Relaxed structures from a DFT study of the aqueous cleavage of the Si-O bond of Si(OSiH3)2(OH)-OH (a cluster model of SiO2) by H3PO4; 3 further explicit waters

They can include metastable forms and fragments. Learned potentials proposed many of the starting structures.

The reactants' complex (17 H, 11 O, 1 P and 3 Si atoms, singlet), relaxed in B3LYP-D4 in a continuum of water:
32
pbc="F F F"
O -1.305 0.643 0.818
Si 0.128 1.404 1.059
O 1.346 0.383 0.724
Si 2.221 -0.986 0.972
O 0.181 1.871 2.606
Si 0.114 1.532 4.216
O 0.272 2.741 0.144
O 0.603 -1.624 -1.988
P -0.95 -1.589 -1.97
O -1.343 -2.151 -3.401
O -1.407 -2.693 -0.97
O -1.544 -0.244 -1.697
O -1.673 -2.004 1.485
O -0.261 2.054 -2.434
O 1.869 0.419 -2.829
H -1.482 0.349 -0.116
H 2.992 -0.846 2.232
H 3.158 -1.151 -0.161
H 1.331 -2.164 1.075
H 1.077 0.453 4.541
H 0.466 2.764 4.956
H -1.257 1.099 4.577
H 0.099 2.627 -0.824
H 1.112 -0.792 -2.334
H -2.299 -2.173 -3.585
H -1.519 -2.423 0.018
H -1.588 -1.023 1.433
H -2.572 -2.171 1.81
H -0.853 1.273 -2.305
H -0.689 2.625 -3.089
H 2.576 0.652 -2.208
H 1.198 1.143 -2.752

The products' complex (17 H, 11 O, 1 P and 3 Si atoms, singlet), relaxed in B3LYP-D4 in a continuum of water:
32
pbc="F F F"
O 1.744 -0.412 -0.32
Si 0.606 -1.436 0.228
O 1.241 -2.603 1.145
Si 1.114 -3.394 2.591
O -0.137 -2.075 -1.047
Si -1.45 -2.204 -2.036
O 2.11 1.648 1.271
O -0.608 1.871 1.435
P -1.392 0.656 1.021
O -0.46 -0.632 1.197
O -2.586 0.371 2.04
O -1.998 0.637 -0.353
O -0.851 1.978 -2.165
O -0.154 3.771 -0.459
O 1.256 0.658 -2.798
H 1.996 0.354 0.283
H 2.19 -4.407 2.637
H 1.273 -2.428 3.703
H -0.211 -4.051 2.685
H -1.526 -1.037 -2.942
H -2.686 -2.316 -1.23
H -1.265 -3.438 -2.835
H 2.494 1.424 2.133
H -0.349 3.174 0.308
H 1.146 1.797 1.441
H -2.347 0.464 2.978
H -0.002 1.473 -2.451
H -1.343 1.382 -1.476
H -0.55 2.777 -1.6
H -0.777 4.51 -0.381
H 1.992 1.23 -3.067
H 1.53 0.258 -1.936

An intermediate (17 H, 11 O, 1 P and 3 Si atoms, singlet), relaxed in B3LYP-D4 in a continuum of water:
32
pbc="F F F"
O -1.527 -0.932 1.705
Si -0.542 0.262 1.062
O -0.974 1.421 2.249
Si -0.111 2.36 3.271
O 1.072 0.295 1.413
Si 2.452 -0.42 0.865
O -1.102 1.221 -0.221
O 0.532 -1.712 -2.654
P -0.608 -1.473 -1.643
O -1.581 -0.376 -2.215
O -1.344 -2.832 -1.58
O -0.119 -1.015 -0.284
O 1.768 0.302 -3.471
O -2.54 -3.168 0.616
O 0.962 2.271 -1.841
H -1.981 -0.636 2.509
H 0.646 1.555 4.265
H 0.849 3.234 2.547
H -1.067 3.226 4.006
H 2.712 -0.095 -0.556
H 2.409 -1.892 1.041
H 3.557 0.126 1.689
H -1.564 2.022 0.073
H 1.486 0.545 -4.368
H -1.591 0.412 -1.594
H -1.862 -3.021 -0.692
H 1.047 -0.862 -3.011
H 1.487 1.061 -2.884
H -2.18 -2.379 1.104
H -2.207 -3.946 1.091
H 1.67 2.529 -1.23
H 0.25 1.916 -1.266

An intermediate (17 H, 11 O, 1 P and 3 Si atoms, singlet), relaxed in B3LYP-D4 in a continuum of water:
32
pbc="F F F"
O 1.402 0.355 0.911
Si 0.798 0.415 -0.639
O 1.833 0.549 -1.907
Si 2.547 -0.517 -2.948
O -0.809 0.649 -0.831
Si -2.176 0.178 -1.606
O 0.913 2.331 -0.499
O -1.169 -2.573 0.385
P 0.333 -2.63 -0.058
O 0.711 -1.355 -0.834
O 0.611 -3.883 -0.792
O 1.208 -2.444 1.277
O -0.752 3.403 1.176
O -0.461 1.183 2.748
O -2.079 -0.934 2.136
H 1.569 -0.544 1.251
H 1.533 -1.245 -3.745
H 3.404 -1.484 -2.221
H 3.392 0.292 -3.857
H -3.231 -0.086 -0.601
H -1.938 -1.039 -2.418
H -2.619 1.278 -2.497
H 1.795 2.691 -0.309
H -1.466 -1.878 1.078
H 0.256 2.78 0.138
H -0.788 2.683 1.852
H -1.646 3.455 0.805
H 1.057 -3.099 1.98
H 0.325 0.922 2.211
H -0.151 1.255 3.664
H -1.513 -0.161 2.387
H -2.886 -0.546 1.763
